Relaxed surfaces of TaInF6 (R-3)

Miller indices refer to the conventional cell with roughly a = 7.5 Å, c = 7.8 Å. A slab's termination, or an adsorbate's site, needn't be the most stable one. Unless it was free, the lattice is the bulk crystal's, which may come from another functional.

A (11-20) slab (18 F, 3 In and 3 Ta atoms), relaxed in r2SCAN with the first 8 atoms held:
24
Lattice="5.0949 0 0 -1.0238 6.7567 0 0 0 25.4549" pbc="T T F"
F 0.39 4.144 11.229
F 3.055 2.99 11.652
F 0.182 1.651 12.305
In 2.547 0 12.727
Ta -0.512 3.378 12.727
F 3.889 5.106 13.15
F 1.016 3.766 13.803
F 3.681 2.613 14.226
F 0.86 0.773 7.482
F 2.588 6.163 7.886
F -0.211 5 8.545
Ta 4.071 6.71 8.932
In 1.884 3.556 9.087
F 4.324 1.63 9.392
F 1.478 0.32 10.093
F 3.149 5.861 10.414
F 0.922 0.896 15.041
F 2.594 6.437 15.362
F -0.253 5.126 16.063
In 2.187 3.2 16.368
Ta 0.001 0.047 16.523
F 4.282 1.757 16.909
F 1.483 0.594 17.569
F 3.211 5.984 17.973

A (0001) slab (48 F, 8 In and 8 Ta atoms), relaxed in r2SCAN with the first 18 atoms held:
64
Lattice="7.5587 0 0 0 13.092 0 0 0 25.4178" pbc="T T F"
Ta 0 0 11.394
Ta 3.779 6.546 11.394
F 7.136 1.486 12.515
F 2.703 5.437 12.515
F 5.277 6.169 12.515
F 3.357 8.032 12.515
F 6.483 11.983 12.515
F 1.498 12.715 12.515
In 0 4.364 12.709
In 3.779 10.91 12.709
F 4.202 0.696 12.902
F 2.281 2.559 12.902
F 4.855 3.291 12.902
F 0.422 7.242 12.902
F 6.061 9.105 12.902
F 1.076 9.837 12.902
Ta 3.779 2.182 14.024
Ta 0 8.728 14.024
F 3.716 10.503 6.83
F 0.469 4.81 7.07
In 6.989 12.913 7.591
F 7.556 2.275 7.946
F 4.358 12.917 7.934
F 5.559 4.025 7.971
F 1.871 12.086 7.998
Ta 3.527 11.275 8.526
Ta 7.324 4.067 8.632
F 5.259 10.639 8.998
F 2.614 9.757 9.212
F 1.512 3.898 9.434
F 7.14 5.804 9.408
In 3.689 2.461 9.991
In 0.086 8.467 10.029
F 6.14 0.409 10.167
F 1.155 1.047 10.299
F 6.619 3.337 10.28
F 4.145 5.015 10.314
F 2.237 6.964 10.339
F 4.885 7.64 10.306
F 0.348 11.557 10.314
F 3.396 12.062 10.281
F 2.625 1.135 15.119
F 0.383 3.212 15.137
F 3.432 3.717 15.104
F 6.453 7.634 15.112
F 1.543 8.31 15.079
F 7.193 10.259 15.104
F 4.719 11.937 15.138
F 5.198 1.773 15.251
In 3.693 6.807 15.389
In 0.09 12.813 15.427
F 4.198 9.469 16.01
F 2.268 11.376 15.984
F 1.165 5.517 16.206
F 6.079 4.635 16.42
Ta 4.014 11.207 16.786
Ta 0.252 3.999 16.892
F 1.909 3.188 17.419
F 5.779 11.249 17.447
F 6.98 2.357 17.483
F 3.782 12.999 17.472
In 4.349 2.361 17.826
F 3.31 10.464 18.348
F 0.063 4.771 18.588

A (01-12) slab (24 F, 4 In and 4 Ta atoms), relaxed in r2SCAN with the first 14 atoms held:
32
Lattice="5.0949 0 0 0 7.5587 0 0 0 28.4896" pbc="T T F"
F 2.145 6.061 11.79
F 1.519 1.076 12.167
Ta 3.047 0 12.556
In 0.5 3.779 12.556
F 4.576 6.483 12.944
F 3.949 1.498 13.321
F 3.23 4.202 14.207
F 2.353 7.136 14.283
F 1.633 2.281 15.168
F 1.007 4.855 15.546
In 5.083 0 15.934
Ta 2.535 3.779 15.934
F 4.064 2.703 16.322
F 3.437 5.277 16.7
F 4.466 4.441 7.657
F 2.86 2.308 8.383
F 2.183 4.944 8.965
Ta 3.673 3.767 9.22
In 0.77 7.187 9.316
F 0.114 2.733 9.662
F 4.592 5.256 10.153
F 3.766 0.389 10.819
F 2.976 3.344 10.957
F 2.606 0.435 17.532
F 1.816 3.39 17.67
F 0.99 6.082 18.337
F 0.374 1.047 18.828
In 4.812 4.151 19.174
Ta 1.91 0.012 19.269
F 3.399 6.394 19.525
F 2.723 1.471 20.107
F 1.117 6.897 20.833

A (10-11) slab (36 F, 6 In and 6 Ta atoms), relaxed in r2SCAN with the first 18 atoms held:
48
Lattice="5.0949 0 0 1.0238 10.1383 0 0 0 30.0123" pbc="T T F"
In 2.036 3.384 12.487
In 2.547 8.453 12.487
F 3.169 0.526 13.437
F 3.681 5.595 13.437
F 4.765 2.598 14
F 5.277 7.668 14
F 0.504 0.072 14.579
F 1.016 5.141 14.579
Ta 4.071 1.132 15.006
Ta 4.583 6.202 15.006
F 2.543 2.193 15.434
F 3.055 7.262 15.434
F 3.889 4.736 16.013
F 4.401 9.805 16.013
F 4.973 1.739 16.575
F 5.485 6.808 16.575
In 1.524 3.95 17.525
In 2.036 9.019 17.525
In 2.958 8.064 7.877
F 4.385 4.965 8.247
F 4.822 9.905 8.487
F 0.893 7.004 8.833
F 0.282 1.917 8.974
F 2.119 9.558 9.627
F 1.598 4.521 9.675
Ta 5.148 5.575 9.847
Ta 4.63 0.56 10.016
F 3.633 6.8 10.008
F 3.114 1.57 10.472
F 4.306 4.253 10.912
F 5.024 9.209 11.059
F 0.797 6.343 11.438
F 0.486 1.131 11.572
F 2.562 1.134 18.441
F 3.274 6.06 18.574
F 4.142 3.194 18.953
F 4.861 8.15 19.101
F 5.028 0.695 19.541
Ta 3.512 1.705 19.996
F 5.533 5.603 20.005
Ta 4.018 6.828 20.165
F 2.473 7.882 20.338
F 1.952 2.845 20.385
F 2.765 0.348 21.038
F 3.178 5.4 21.18
F 4.344 2.499 21.525
F 4.781 7.439 21.766
In 1.113 4.34 22.136
